Relaxed structures from a DFT study of one Li atom on free-standing pristine monolayer h-BN, at 6% biaxial tension

They can include metastable forms and reference structures, such as a clean host or a free molecule. Learned potentials proposed many of the starting structures, and made any amorphous part.

A slab (B36LiN36, net moment 1 μB), relaxed in r2SCAN+rVV10:
73
Lattice="15.8962 0 0 -7.9481 13.7665 0 0 0 14" pbc="T T F"
N 1.326 0.765 5.776
N 3.975 0.765 5.777
N 6.623 0.765 5.778
N 9.271 0.765 5.778
N 11.919 0.765 5.777
N 14.568 0.765 5.776
B -0.001 1.532 5.778
B 2.654 1.532 5.778
B 5.3 1.53 5.779
B 7.947 1.53 5.779
B 10.594 1.53 5.779
B 13.24 1.533 5.778
N -0.001 3.057 5.777
N 2.65 3.058 5.777
N 5.299 3.059 5.778
N 7.947 3.058 5.779
N 10.595 3.059 5.779
N 13.244 3.059 5.778
B -1.327 3.824 5.779
B 1.325 3.823 5.779
B 3.975 3.824 5.779
B 6.623 3.823 5.779
B 9.271 3.823 5.779
B 11.919 3.824 5.779
N -1.326 5.352 5.779
N 1.324 5.352 5.779
N 3.973 5.352 5.778
N 6.623 5.352 5.778
N 9.271 5.352 5.779
N 11.92 5.352 5.779
B -2.651 6.117 5.78
B -0.001 6.117 5.78
B 2.649 6.117 5.779
B 5.298 6.116 5.779
B 7.947 6.114 5.779
B 10.596 6.116 5.779
N -2.651 7.647 5.779
N -0.001 7.647 5.779
N 2.649 7.647 5.779
N 5.298 7.646 5.778
N 7.947 7.645 5.777
N 10.596 7.646 5.778
B -3.976 8.411 5.779
B -1.326 8.412 5.78
B 1.324 8.412 5.78
B 3.973 8.411 5.779
B 6.622 8.405 5.778
B 9.272 8.405 5.778
N -3.976 9.942 5.777
N -1.326 9.942 5.779
N 1.324 9.942 5.779
N 3.974 9.942 5.777
N 6.623 9.939 5.776
N 9.271 9.939 5.775
B -5.297 10.705 5.778
B -2.65 10.707 5.779
B -0.001 10.707 5.779
B 2.648 10.707 5.779
B 5.295 10.705 5.779
B 7.947 10.688 5.786
N -5.298 12.238 5.776
N -2.65 12.237 5.778
N -0.001 12.237 5.779
N 2.647 12.237 5.778
N 5.296 12.238 5.776
N 7.947 12.236 5.837
B -6.609 13.01 5.786
B -3.969 13.004 5.778
B -1.324 13.002 5.779
B 1.322 13.002 5.779
B 3.967 13.004 5.778
B 6.606 13.01 5.786
Li 7.943 12.233 8.225

A slab (B36LiN36, net moment 1 μB), relaxed in r2SCAN+rVV10:
73
Lattice="15.8962 0 0 -7.9481 13.7665 0 0 0 14" pbc="T T F"
N 1.343 0.777 5.775
N 3.992 0.777 5.777
N 6.64 0.776 5.779
N 9.289 0.777 5.777
N 11.937 0.777 5.775
N 14.588 0.775 5.836
B 0.033 1.55 5.785
B 2.672 1.544 5.778
B 5.317 1.542 5.779
B 7.964 1.542 5.779
B 10.608 1.544 5.778
B 13.248 1.55 5.784
N 0.019 3.07 5.775
N 2.668 3.071 5.777
N 5.316 3.071 5.778
N 7.964 3.071 5.779
N 10.612 3.071 5.777
N 13.261 3.07 5.775
B -1.308 3.838 5.778
B 1.347 3.838 5.778
B 3.994 3.836 5.779
B 6.64 3.835 5.779
B 9.287 3.836 5.779
B 11.933 3.838 5.778
N -1.308 5.363 5.777
N 1.343 5.364 5.778
N 3.992 5.364 5.778
N 6.64 5.364 5.779
N 9.289 5.364 5.779
N 11.938 5.364 5.778
B -2.634 6.129 5.78
B 0.018 6.129 5.779
B 2.668 6.13 5.779
B 5.316 6.129 5.779
B 7.964 6.129 5.78
B 10.613 6.13 5.779
N -2.633 7.658 5.779
N 0.017 7.658 5.779
N 2.667 7.658 5.779
N 5.316 7.658 5.779
N 7.965 7.658 5.779
N 10.614 7.658 5.779
B -3.958 8.423 5.78
B -1.308 8.423 5.78
B 1.342 8.423 5.78
B 3.991 8.422 5.779
B 6.64 8.42 5.779
B 9.289 8.422 5.779
N -3.958 9.953 5.779
N -1.308 9.953 5.779
N 1.342 9.953 5.779
N 3.992 9.952 5.777
N 6.64 9.951 5.777
N 9.289 9.952 5.777
B -5.282 10.717 5.779
B -2.633 10.718 5.78
B 0.017 10.718 5.78
B 2.667 10.717 5.779
B 5.315 10.711 5.778
B 7.965 10.711 5.778
N -5.283 12.248 5.777
N -2.633 12.248 5.779
N 0.017 12.248 5.779
N 2.667 12.248 5.777
N 5.316 12.245 5.775
N 7.964 12.245 5.775
B -6.604 13.011 5.778
B -3.956 13.013 5.779
B -1.308 13.013 5.78
B 1.341 13.013 5.779
B 3.988 13.011 5.778
B 6.64 12.994 5.784
Li 14.587 0.775 8.225

A slab (B36LiN36, net moment 1 μB), relaxed in r2SCAN+rVV10:
73
Lattice="15.8962 0 0 -7.9481 13.7665 0 0 0 14" pbc="T T F"
N 1.315 0.77 5.844
N 3.966 0.772 5.783
N 6.614 0.771 5.785
N 9.262 0.771 5.785
N 11.911 0.771 5.785
N 14.559 0.772 5.783
B -0.027 1.544 5.793
B 2.655 1.544 5.792
B 5.295 1.538 5.785
B 7.939 1.536 5.786
B 10.586 1.536 5.786
B 13.23 1.538 5.786
N -0.013 3.065 5.783
N 2.642 3.065 5.783
N 5.29 3.066 5.784
N 7.939 3.065 5.785
N 10.586 3.065 5.785
N 13.234 3.066 5.784
B -1.341 3.833 5.785
B 1.314 3.833 5.786
B 3.97 3.833 5.785
B 6.616 3.831 5.786
B 9.262 3.83 5.786
B 11.909 3.831 5.786
N -1.337 5.359 5.785
N 1.314 5.358 5.785
N 3.965 5.359 5.785
N 6.614 5.359 5.785
N 9.263 5.359 5.785
N 11.911 5.359 5.785
B -2.661 6.124 5.786
B -0.011 6.124 5.786
B 2.64 6.124 5.786
B 5.29 6.124 5.786
B 7.939 6.123 5.786
B 10.586 6.123 5.786
N -2.66 7.653 5.785
N -0.011 7.653 5.786
N 2.639 7.653 5.786
N 5.289 7.653 5.785
N 7.938 7.652 5.785
N 10.587 7.652 5.785
B -3.985 8.416 5.786
B -1.336 8.418 5.786
B 1.314 8.418 5.787
B 3.964 8.418 5.786
B 6.614 8.416 5.786
B 9.262 8.415 5.786
N -3.985 9.946 5.784
N -1.336 9.948 5.786
N 1.314 9.948 5.786
N 3.965 9.948 5.786
N 6.614 9.946 5.785
N 9.263 9.945 5.784
B -5.309 10.706 5.785
B -2.66 10.712 5.786
B -0.011 10.713 5.787
B 2.639 10.713 5.787
B 5.289 10.712 5.787
B 7.938 10.706 5.785
N -5.31 12.24 5.783
N -2.661 12.243 5.784
N -0.011 12.243 5.786
N 2.64 12.243 5.786
N 5.29 12.243 5.785
N 7.939 12.24 5.783
B -6.634 12.988 5.792
B -3.982 13.005 5.785
B -1.334 13.008 5.786
B 1.314 13.008 5.787
B 3.963 13.008 5.787
B 6.61 13.005 5.786
Li 1.31 0.773 8.217
